Relaxed structures: In0.5625Ga0.4375Sb/In0.1875Al0.8125Sb on In0.375Ga0.625Sb(001)

Each layer is strained to the substrate's lattice, and an alloy is one quasirandom cell.

Bulk In0.5625Ga0.4375Sb, strained in its (001) plane (7 Ga, 9 In and 16 Sb atoms), relaxed in r2SCAN+rVV10:
32
Lattice="8.8615 0 0 0 8.8615 0 0 0 12.8363" pbc="T T T"
Ga 4.472 4.469 0.854
In 8.828 4.471 0.851
In 4.468 8.825 0.854
In 8.822 8.819 0.856
Sb 2.306 4.531 2.378
Sb 6.562 4.435 2.488
Sb 2.215 8.754 2.514
Sb 6.644 0.004 2.623
In 2.229 2.262 4.033
Ga 6.627 2.27 4.046
Ga 2.233 6.589 4.029
Ga 6.63 6.599 4.039
Sb 0.001 6.545 5.511
Sb 4.43 6.561 5.539
Sb 4.529 2.305 5.642
Sb 8.759 2.314 5.615
Ga 4.463 4.468 7.162
Ga 8.828 4.465 7.159
In 4.466 8.829 7.175
In 8.819 8.826 7.171
Sb 2.217 4.435 8.605
Sb 6.644 4.526 8.714
Sb 2.223 0.008 8.804
Sb 6.63 8.758 8.917
In 2.242 2.283 10.407
In 6.625 2.269 10.409
In 2.238 6.589 10.4
Ga 6.624 6.581 10.399
Sb 8.759 6.631 11.941
Sb 4.534 6.541 12.034
Sb 0.005 2.224 12.062
Sb 4.434 2.32 12.152

A superlattice of the two layers (20 Al, 11 Ga, 17 In and 48 Sb atoms), relaxed in r2SCAN:
96
Lattice="8.8615 0 0 0 8.8615 0 0 0 37.8332" pbc="T T T"
In 8.841 4.447 0.792
Ga 4.453 4.452 0.828
In 4.452 8.849 0.846
In 8.836 8.843 0.842
Sb 6.568 4.435 2.44
Sb 2.296 4.505 2.365
Sb 2.212 8.77 2.518
Sb 6.644 0.009 2.594
In 2.222 2.261 4.047
Ga 6.627 2.276 4.023
Ga 2.229 6.581 4.006
Ga 6.631 6.599 4.009
Sb 8.858 6.544 5.498
Sb 4.431 6.556 5.519
Sb 4.535 2.307 5.634
Sb 8.748 2.314 5.615
Ga 4.464 4.469 7.158
Ga 8.824 4.468 7.155
In 4.467 8.825 7.167
In 8.816 8.823 7.169
Sb 2.215 4.438 8.603
Sb 6.643 4.525 8.715
Sb 2.222 0.008 8.804
Sb 6.629 8.755 8.921
In 2.241 2.288 10.413
In 6.627 2.271 10.417
In 2.235 6.588 10.407
Ga 6.624 6.576 10.405
Sb 4.535 6.538 12.041
Sb 8.756 6.617 11.957
Sb 0.004 2.23 12.081
Sb 4.434 2.323 12.162
Ga 4.473 4.472 13.71
In 8.826 4.469 13.731
In 4.471 8.822 13.695
In 8.818 8.812 13.699
Sb 2.321 4.542 15.253
Sb 2.214 8.741 15.346
Sb 6.545 4.437 15.375
Sb 6.643 -0.001 15.469
In 2.244 2.242 16.862
Ga 6.609 2.248 16.916
Ga 2.251 6.608 16.908
Ga 6.614 6.618 16.922
Sb 8.78 2.318 18.438
Sb 0.005 6.542 18.373
Sb 4.506 2.214 18.53
Sb 4.429 6.645 18.467
Al 4.444 4.445 20.006
Al 8.847 4.447 20.03
Al 4.446 8.846 20
In 8.85 8.842 19.994
Sb 2.233 4.432 21.53
Sb 2.31 0 21.59
Sb 6.627 4.451 21.56
Sb 6.553 8.845 21.62
Al 2.261 2.229 23.079
Al 6.601 2.229 23.083
Al 2.262 6.634 23.082
Al 6.601 6.635 23.115
Sb 0.002 2.215 24.504
Sb 0.009 6.649 24.515
Sb 4.43 2.224 24.679
Sb 4.423 6.64 24.691
In 0.003 0.004 26.217
Al 4.429 0.003 26.219
In 0.003 4.429 26.214
Al 4.429 4.429 26.212
Sb 2.301 0.002 27.839
Sb 6.562 0.001 27.835
Sb 2.311 4.43 27.821
Sb 6.553 4.431 27.818
Al 2.257 2.226 29.337
Al 6.606 2.226 29.337
Al 2.257 6.637 29.338
Al 6.606 6.637 29.338
Sb 0.002 2.289 30.787
Sb 0.002 6.573 30.792
Sb 4.43 2.215 30.909
Sb 4.431 6.648 30.914
In 0.004 0.003 32.431
Al 4.43 0.004 32.428
Al 0.004 4.428 32.389
Al 4.43 4.428 32.424
Sb 2.211 4.428 33.937
Sb 6.653 4.421 33.924
Sb 2.316 0.004 34.045
Sb 6.548 0.011 34.032
Al 2.247 2.247 35.514
Al 6.618 2.247 35.51
Al 2.249 6.617 35.501
Al 6.619 6.617 35.468
Sb 8.847 6.658 36.923
Sb 0 2.203 36.962
Sb 4.453 6.551 37.04
Sb 4.434 2.316 37.077
